Relaxed structures: amorphous Si86Y14 oxynitride with 6% N

A learned potential made each cell by melting and quenching, and DFT then relaxed it at 0 K.

A cell of the glass, with its volume free (N4O60Si30Y4), relaxed in r2SCAN+rVV10:
98
Lattice="11.4092 0 0 0 11.4092 0 0 0 11.4092" pbc="T T T"
O 4.533 8.949 0.03
O 4 5.142 0.129
Si 1.393 10.164 0.087
N 2.847 11.203 0.22
O 8.263 11.012 0.396
O 1.864 8.697 0.495
Si 5.45 5.677 0.619
O 8.628 7.051 0.615
Si 2.903 4.09 0.703
O 1.055 1.766 0.762
O 7.675 2.083 0.93
O 1.396 4.706 0.902
O 0.267 10.759 1.084
O 6.326 4.446 1.196
Si 8.515 0.806 1.465
O 11.069 6.625 1.469
Si 5.03 8.499 1.548
O 10.048 1.321 1.596
Si 0.153 0.829 1.717
O 5.21 6.875 1.675
Si 6.746 3.029 1.888
O 6.41 9.17 1.924
O 5.406 2.097 2.027
Si 0.963 5.838 2.007
Si 9.523 6.815 1.972
Si 2.271 8.351 2.018
O 2.3 6.755 2.083
O 3.217 3.602 2.203
O 3.728 8.892 2.464
O 9.168 5.327 2.553
Si 4.118 2.468 2.901
O 1.074 8.982 2.908
O 8.231 0.271 3.008
O 9.219 7.991 2.988
O 3.257 1.107 3.098
O 0.647 0.856 3.275
N 7.536 3.227 3.353
Y 7.76 9.495 3.493
O 0.744 5.557 3.621
Si 8.577 4.471 3.772
Si 2.055 0.638 4.089
O 4.645 3.285 4.194
Si 1.198 9.193 4.502
O 6.08 10.157 4.642
Y 8.435 1.717 4.737
O 9.658 3.628 4.71
O 3.115 5.431 4.684
O 2.13 10.526 4.664
O 7.886 5.576 4.798
Si 1.675 6.144 4.886
O 1.828 7.782 4.993
O 11.154 9.511 5.153
Si 4.176 4.398 5.27
O 2.19 1.639 5.36
O 4.698 0.913 5.501
O 5.389 5.366 5.719
Si 5.776 11.132 5.832
Si 6.936 5.226 6.04
O 8.619 9.382 6.031
O 1.044 5.638 6.239
O 10.029 0.249 6.272
O 7.171 0.716 6.266
Si 3.548 1.801 6.251
Si 10.097 9.975 6.276
Y 10.948 4.256 6.409
O 3.761 3.401 6.496
O 7.232 3.68 6.541
O 0.108 2.337 7.107
O 7.286 6.267 7.273
N 5.789 10.472 7.396
Si 10.379 1.339 7.525
O 3.488 1.127 7.693
O 9.014 2.255 7.655
O 9.757 5.379 7.732
O 10.589 9.495 7.772
O 1.478 10.746 7.791
Y 7.409 8.94 7.87
Si 6.81 0.324 7.961
Si 7.603 3.008 8.001
Si 8.379 5.673 8.407
O 6.542 1.883 8.472
Si 2.661 0.12 8.591
Si 0.128 10.474 8.677
O 10.681 0.442 8.83
O 7.74 4.276 9.011
N 7.828 10.9 9.007
O 3.644 10.451 9.313
O 8.376 6.964 9.395
O 1.871 1.101 9.637
O 0.6 9.918 10.094
O 7.27 8.884 10.482
Si 7.284 10.565 10.574
O 6.314 6.392 10.831
Si 7.638 7.327 10.825
Si 4.237 10.433 10.843
O 5.738 11.109 10.836
Si 2.282 1.392 11.176
O 3.114 2.777 11.163

A cell of the glass, with its volume free (N4O63Si30Y6), relaxed in r2SCAN+rVV10:
103
Lattice="11.4249 0 0 0 11.4249 0 0 0 11.4249" pbc="T T T"
Si 6.177 1.631 0.186
O 9.092 3.566 0.209
O 9.283 6.246 0.219
O 0.113 7.419 0.514
N 5.191 5.66 0.602
Si 4.399 4.267 0.684
Si 9.948 7.705 0.672
O 2.42 9.475 0.694
Si 4.29 7.035 0.827
O 5.332 2.873 0.856
O 2.658 6.655 0.88
O 10.557 10.686 1.031
O 1.697 0.538 1.11
Si 9.442 4.89 1.054
O 6.998 0.904 1.331
Y 3.342 1.631 1.477
O 10.915 4.763 1.743
Si 2.222 10.59 1.831
O 3.272 3.922 1.898
O 4.625 7.784 2.238
O 9.546 7.991 2.212
O 8.439 5.002 2.371
N 3.765 11.108 2.433
Si 7.445 1.03 2.913
O 1.265 10.073 3.022
Y 10.325 10.236 3.092
O 8.803 0.335 3.237
O 7.512 2.648 3.263
Si 11.145 4.578 3.339
Si 2.841 3.987 3.468
Si 8.428 3.89 3.64
O 1.241 4.187 3.596
O 6.11 0.512 3.682
Si 4.809 10.987 3.711
O 3.062 2.368 3.832
Y 8.284 7.059 3.788
Si 4.921 7.962 3.787
O 10.01 3.531 3.866
O 10.748 5.981 4.149
O 5.327 9.501 4.099
O 3.811 4.948 4.246
O 6.088 6.947 4.292
O 8.48 9.228 4.28
O 3.527 7.815 4.645
O 7.796 4.853 4.769
O 0.146 8.421 4.831
O 3.924 0.181 5.048
O 11.291 11.35 4.979
Si 3.846 1.831 5.21
Si 0.172 6.891 5.233
Y 1.77 9.971 5.15
O 5.186 2.674 5.345
Y 5.633 4.773 5.314
O 1.617 6.196 5.465
Si 8.386 9.392 5.859
Si 2.882 7.099 5.95
O 8.455 7.728 6.211
O 2.823 2.109 6.471
O 7.058 10.042 6.533
Si 10.897 11.162 6.526
O 9.656 10.062 6.604
O 4.005 6.135 6.672
O 10.864 6.68 6.709
O 2.316 8.313 6.818
O 0.822 10.46 7.097
Si 9.401 6.97 7.3
O 10.481 0.919 7.561
O 4.407 3.765 7.746
O 8.594 5.683 7.811
Si 3.192 2.646 7.949
O 7.945 0.648 8.021
Si 7.042 10.744 8.013
Si 4.426 5.367 8.055
O 6 5.733 8.058
Y 0.664 8.738 8.445
O 5.554 11.132 8.479
O 9.698 7.974 8.555
Si 9.362 1.04 8.732
O 2.019 3.5 8.706
O 3.629 1.407 8.871
Si 7.387 5.785 8.91
O 7.648 9.657 9.035
O 9.308 2.624 9.141
O 3.448 5.671 9.256
Si 4.405 0.145 9.516
O 7.487 7.18 9.687
Si 8.494 8.453 9.656
O 7.492 4.511 9.836
O 3.438 10.325 9.789
Si 2.411 4.556 9.897
O 0.062 10.087 9.898
N 1.997 7.949 9.998
O 9.485 0.189 10.104
Si 8.313 3.2 10.261
O 7.149 2.098 10.445
O 1.19 5.386 10.531
Si 3.08 9.017 10.717
O 3.352 3.703 10.921
Si 10.306 10.411 10.919
O 4.98 0.697 10.974
N 9.324 8.89 11.024
O 4.459 8.215 11.112
Si 1.469 6.91 11.21

A cell of the glass, with its volume free (N4O60Si30Y4), relaxed in r2SCAN+rVV10:
98
Lattice="11.1384 0 0 0 11.1384 0 0 0 11.1384" pbc="T T T"
O 9.249 4.603 0.462
O 9.346 10.621 0.49
O 4.864 4.513 0.705
O 2.555 5.616 0.76
O 4.448 7.345 0.846
Si 10.303 0.675 1.016
O 9.486 2.071 0.957
O 2.502 2.025 1.064
O 7.08 3.348 1.089
Si 4.13 5.874 1.311
Y 3.107 8.984 1.328
Si 8.708 3.447 1.38
O 4.885 10.001 1.851
Y 1.978 3.783 2.007
O 7.41 8.741 2.122
O 10.953 0.529 2.493
O 7.161 5.886 2.494
Si 6.037 9.44 2.741
O 8.717 3.557 3.007
N 4.17 5.516 2.975
Si 7.425 7.344 2.993
O 0.241 3.68 3.073
Y 6.089 4.057 3.204
O 5.726 7.884 3.487
O 0.708 9.422 3.461
O 5.738 1.957 3.635
N 2.883 7.964 3.563
Si 4.234 7.004 3.841
Si 0.378 10.956 3.824
Si 10.06 3.763 3.959
O 8.704 7.473 4.012
O 6.367 10.423 3.958
O 8.122 1.107 4.331
O 1.826 0.324 4.436
Si 6.519 0.832 4.437
Si 1.505 8.359 4.46
O 9.88 5.194 4.637
O 0.301 7.26 4.678
Si 9.902 6.777 4.894
O 10.42 0 4.996
O 10.078 2.626 5.11
Si 9.361 1.188 5.333
O 6.112 4.389 5.287
O 4.676 6.825 5.399
Si 2.345 10.834 5.869
N 1.857 9.165 6.027
O 3.956 10.823 6.011
O 6.222 0.771 6.056
O 9.51 6.957 6.454
Si 6.589 4.312 6.762
O 3.338 5.091 6.784
Si 4.29 6.376 6.849
O 8.875 1.052 6.853
O 1.653 0.662 6.985
O 8.122 4.685 6.993
Si 5.234 11.078 6.994
O 1.664 3.289 7.412
O 6.167 3.034 7.631
O 5.756 5.74 7.587
Si 9.143 5.849 7.57
O 3.54 7.544 7.644
Si 2.295 8.629 7.634
O 5.965 9.745 7.671
Si 1.278 1.832 7.997
Si 2.753 4.281 8.049
O 10.85 1.931 8.331
O 10.337 5.138 8.308
N 4.668 0.803 8.406
Si 9.341 1.241 8.378
O 2.936 9.907 8.426
O 1.055 8.096 8.512
O 8.137 6.636 8.608
Si 5.142 2.407 8.721
O 3.94 3.477 8.75
Si 6.642 6.27 8.998
O 9.563 10.908 8.991
O 2.271 5.32 9.182
Si 6.19 9.196 9.218
O 8.57 2.288 9.282
O 5.867 7.605 9.333
O 2.032 1.745 9.425
Si 3.861 10.769 9.44
Y 10.112 3.732 9.869
O 7.614 9.485 9.888
O 6.6 5.025 10.007
Si 0.511 8.089 10.072
O 10.115 8.61 10.084
O 5.011 9.846 10.099
O 5.721 2.52 10.23
Si 9.155 9.892 10.172
Si 1.533 5.383 10.617
O 0.425 6.527 10.557
O 3.03 11.099 10.803
Si 1.967 1.2 10.96
Si 6.101 3.858 11.026
O 0.414 0.769 11.127
O 0.901 3.969 11.052
O 1.493 8.84 11.067

A cell of the glass, with its volume free (N4O63Si30Y6), relaxed in r2SCAN+rVV10:
103
Lattice="11.1499 0 0 0 11.1499 0 0 0 11.1499" pbc="T T T"
O 10.826 1.238 0.047
N 3.162 9.009 0.011
O 2.937 2.751 0.124
Si 7.887 8.547 0.098
O 5.431 2.493 0.187
O 9.33 3.559 0.208
O 3.794 0.408 0.43
O 8.117 1.123 0.355
O 6.961 4.615 0.574
O 9.083 7.635 0.703
O 4.367 4.892 0.856
Si 1.667 3.237 0.967
Si 5.611 3.851 1.003
Si 2.943 10.322 0.988
O 6.622 8.65 1.111
O 1.397 10.715 1.349
Si 0.292 0.752 1.498
Si 1.559 6.13 1.51
Y 4.611 7.631 1.55
O 0.024 6.57 1.79
Si 8.508 0.927 1.938
O 1.812 4.573 1.86
O 1.118 2.086 1.97
Si 9.877 7.487 2.102
O 3.751 9.848 2.39
N 10.098 0.323 2.474
O 8.549 2.502 2.494
O 7.377 11.115 2.492
O 5.929 3.37 2.579
O 2.524 6.913 2.623
O 10.315 8.884 2.761
O 6.088 6.788 2.98
O 4.581 1.062 3.181
O 8.727 7.008 3.152
Si 7.503 3.231 3.449
Y 7.07 9.252 3.41
Si 10.09 10.207 3.697
Si 4.157 10.726 3.737
Si 7.393 6.318 3.801
Si 5.334 2.277 3.878
O 7.798 4.752 3.853
Si 2.536 6.78 4.288
O 5.394 10.006 4.448
N 6.853 2.172 4.551
O 4.335 3.231 4.633
O 8.694 10.184 4.559
O 3.398 5.484 4.665
O 2.87 10.99 4.668
O 3.191 8.108 4.836
O 1.047 6.486 4.864
O 0.065 10.118 4.873
O 7.253 7.206 5.202
O 1.353 2.022 5.503
Si 4.32 4.539 5.578
Si 2.355 0.86 5.86
O 5.689 5.37 5.859
Y 7.843 0.792 6.053
O 10.147 0.812 6.412
Si 0.746 6.147 6.446
Si 11.094 10.677 6.419
Si 6.311 6.737 6.503
O 10.737 5.086 6.582
O 3.671 1.267 6.672
Y 3.132 8.789 6.838
O 1.548 10.852 6.806
Y 11.022 2.935 6.854
O 8.527 2.653 7.048
O 3.882 3.975 7.002
O 0.646 7.677 7.103
O 5.297 7.821 7.131
O 2.108 5.717 7.242
O 6.146 0.77 7.295
O 10.529 9.763 7.65
O 7.378 6.339 7.669
Si 4.65 0.686 7.834
Si 2.683 4.374 8.006
O 4.197 10.277 8.044
O 1.536 3.304 8.182
Si 10.943 8.355 8.322
Si 8.486 2.318 8.596
O 9.606 7.52 8.557
O 3.06 7.867 8.825
Si 8.239 6.792 8.932
O 8.294 0.744 8.959
O 10.071 2.641 9.064
O 4.263 1.539 9.19
O 3.515 4.784 9.369
Y 5.146 8.821 9.415
O 7.5 3.246 9.486
O 0.677 8.427 9.699
O 7.345 7.856 9.83
O 8.606 5.566 9.884
O 6.259 10.602 10.101
Si 2.203 8.013 10.191
Si 7.725 0.04 10.334
Si 10.521 2.735 10.629
Si 8.084 4.247 10.62
Si 3.742 5.696 10.647
O 4.878 6.858 10.61
Si 4.102 1.746 10.766
O 8.645 9.901 10.79
O 0.644 3.651 10.928
N 2.252 6.484 11.129

A cell of the glass, with its volume free (N4O60Si30Y4), relaxed in r2SCAN+rVV10:
98
Lattice="10.898 0 0 0 10.898 0 0 0 10.898" pbc="T T T"
O 1.282 0.65 0.293
Si 10.553 8.688 0.281
O 1.269 8.953 0.261
Si 8.783 0.138 0.403
Si 2.201 10.286 0.61
Si 0.321 1.837 0.781
O 9.71 1.337 0.966
O 5.493 3.324 0.979
Si 4.675 6.518 1.11
O 3.736 7.905 1.054
O 9.234 5.475 1.311
O 3.429 5.44 1.406
O 7.993 10.439 1.683
O 10.001 8.51 1.775
O 5.559 9.532 1.83
O 3.494 2.088 2.103
O 0.803 5.276 2.107
O 0.848 2.393 2.193
O 5.778 6.555 2.235
Si 4.06 9.011 2.238
N 2.892 10.287 2.174
O 6.048 1.22 2.305
Si 5.057 2.486 2.305
Si 6.594 10.617 2.427
Si 2.344 5.337 2.623
Si 10.137 5.272 2.643
Si 2.212 2.436 3.021
O 1.191 8.12 3.208
Si 10.492 8.105 3.244
O 2.502 3.949 3.526
O 9.653 3.964 3.485
O 9.988 6.582 3.591
O 5.09 3.188 3.775
N 3.98 8.499 3.818
O 2.658 6.322 3.854
Si 2.869 10.714 3.904
O 6.707 10.262 4.02
O 2.105 1.312 4.2
Y 6.042 7.508 4.243
O 9.851 9.159 4.253
Si 2.381 8.112 4.36
O 4.306 0.266 4.524
O 7.329 3.773 4.694
Si 8.897 3.454 4.851
O 2.033 9.751 4.878
Si 5.753 0.01 5.198
Si 5.95 3.094 5.167
O 9.065 1.899 5.294
O 7.816 7.86 5.354
O 6.157 1.534 5.612
O 0.932 3.59 5.62
Si 9.05 8.816 5.637
O 5.058 6.308 5.673
Y 2.638 5.142 5.764
O 1.897 7.444 5.817
O 9.343 4.41 6.092
O 8.619 10.267 6.227
O 5.821 9.761 6.336
O 5.268 3.93 6.393
Si 9.112 0.867 6.616
O 10.19 8.089 6.567
Y 1.642 1.576 6.746
Si 10.829 4.295 6.661
O 0.571 5.767 6.938
Si 0.693 7.438 6.966
O 10.618 0.842 7.118
Si 5.178 5.496 7.058
O 2.691 3.391 7.522
O 7.981 1.34 7.723
N 3.668 5.778 7.816
Si 5.581 9.409 7.932
O 0.015 3.429 8.037
O 2.948 0.63 8.125
O 6.376 5.768 8.12
O 4.131 8.782 8.083
O 1.221 7.923 8.365
N 5.612 0.033 8.732
Si 3.051 4.46 8.663
O 6.585 8.316 8.683
Si 6.924 1.154 8.935
Si 3.984 0.346 9.291
O 6.296 2.613 9.352
Si 6.474 6.826 9.354
Y 2.981 7.743 9.438
Si 0.272 4.113 9.486
O 1.677 4.952 9.475
O 9.821 4.942 9.715
O 4.106 4.051 9.812
O 7.736 0.683 10.247
O 7.752 6.497 10.265
O 3.336 10.073 10.328
O 4.171 1.537 10.398
Si 5.052 2.89 10.358
O 5.167 6.622 10.397
O 10.25 7.299 10.451
O 0.425 2.982 10.588
O 9.719 9.928 10.576
Si 9.235 6.065 10.698

A cell of the glass, with its volume free (N3O61Si29Y5), relaxed in r2SCAN+rVV10:
98
Lattice="11.2042 0 0 0 11.2042 0 0 0 11.2042" pbc="T T T"
O 10.96 4.722 0.131
O 8.884 7.698 0.155
O 6.725 6.333 0.398
O 5.965 1.086 0.524
Si 5.662 10.72 0.812
O 7.188 9.997 0.871
Si 5.247 6.122 1.118
Si 8.091 6.839 1.198
O 4.554 7.531 1.474
Si 1.259 8.117 1.552
O 1.338 6.591 2.008
O 2.534 9.03 2.043
O 4.101 2.905 2.081
Y 11.151 5.059 2.18
O 8.806 5.783 2.22
N 5.211 9.947 2.271
O 7.295 7.791 2.374
O 11.164 8.746 2.358
Si 6.874 9.36 2.393
Si 4.049 8.688 2.467
N 5.503 5.275 2.553
O 1.401 3.489 2.716
Si 2.757 2.763 3.039
Si 5.112 3.758 3.058
O 2.785 1.246 3.543
O 7.445 9.96 3.773
O 0.971 10.652 3.8
O 6.337 3.179 3.913
Si 0.187 9.273 3.868
Y 7.268 5.848 3.976
O 4.126 8.223 4.033
O 3.679 3.68 4.247
Si 2.095 0.255 4.636
O 10.903 5.885 4.643
O 1.046 8.159 4.731
O 10.015 9.508 4.672
O 2.407 5.845 4.808
O 8.767 4.327 4.903
O 7.248 7.638 5.094
Si 1.074 6.646 5.221
Si 7.07 9.204 5.223
O 3.163 10.386 5.195
O 9.32 0.902 5.324
Si 4.116 9.115 5.408
Y 7.619 2.408 5.541
Si 3.365 4.745 5.479
Si 10.162 4.719 5.573
O 5.6 9.712 5.643
O 1.424 1.079 5.791
O 11.194 3.586 5.847
Si 9.437 10.557 5.759
O 4.829 5.291 5.89
O 8.039 9.954 6.29
O 7.2 5.477 6.74
O 3.758 8.181 6.691
O 2.716 4.035 6.774
O 0.995 6.449 6.829
Y 11.002 1.717 6.877
O 6.071 3.12 6.89
Si 5.796 4.673 7.08
O 10.441 10.617 7.055
O 9.864 5.492 7.151
O 8.862 2.523 7.427
Si 8.291 5.752 7.91
Si 0.167 5.789 8.038
Si 2.176 3.615 8.232
O 1.878 2.002 8.27
Si 4.037 8.483 8.299
O 8.414 7.196 8.445
O 3.719 10.113 8.379
O 5.279 5.151 8.541
N 0.645 4.283 8.66
Si 10.553 10.283 8.674
O 0.612 9.297 8.795
Si 8.512 2.948 8.942
O 5.495 8.217 8.877
O 8.126 4.543 8.976
O 0.024 0.534 9.129
O 2.75 7.763 9.085
O 0.181 6.827 9.238
O 4.911 1.128 9.324
O 9.157 9.975 9.312
O 3.207 3.929 9.404
O 7.424 1.964 9.622
Si 1.23 8.043 9.593
Si 3.968 11.048 9.638
Si 1.378 1.256 9.664
O 9.853 2.838 9.823
Y 7.591 8.558 9.813
Si 4.605 4.557 9.897
O 2.531 0.321 10.247
Si 11.194 3.66 10.212
Si 5.966 1.897 10.301
O 5.517 3.406 10.557
O 1.012 2.455 10.673
O 4.726 10.204 10.811
O 4.32 5.574 11.096
O 1.14 8.323 11.164
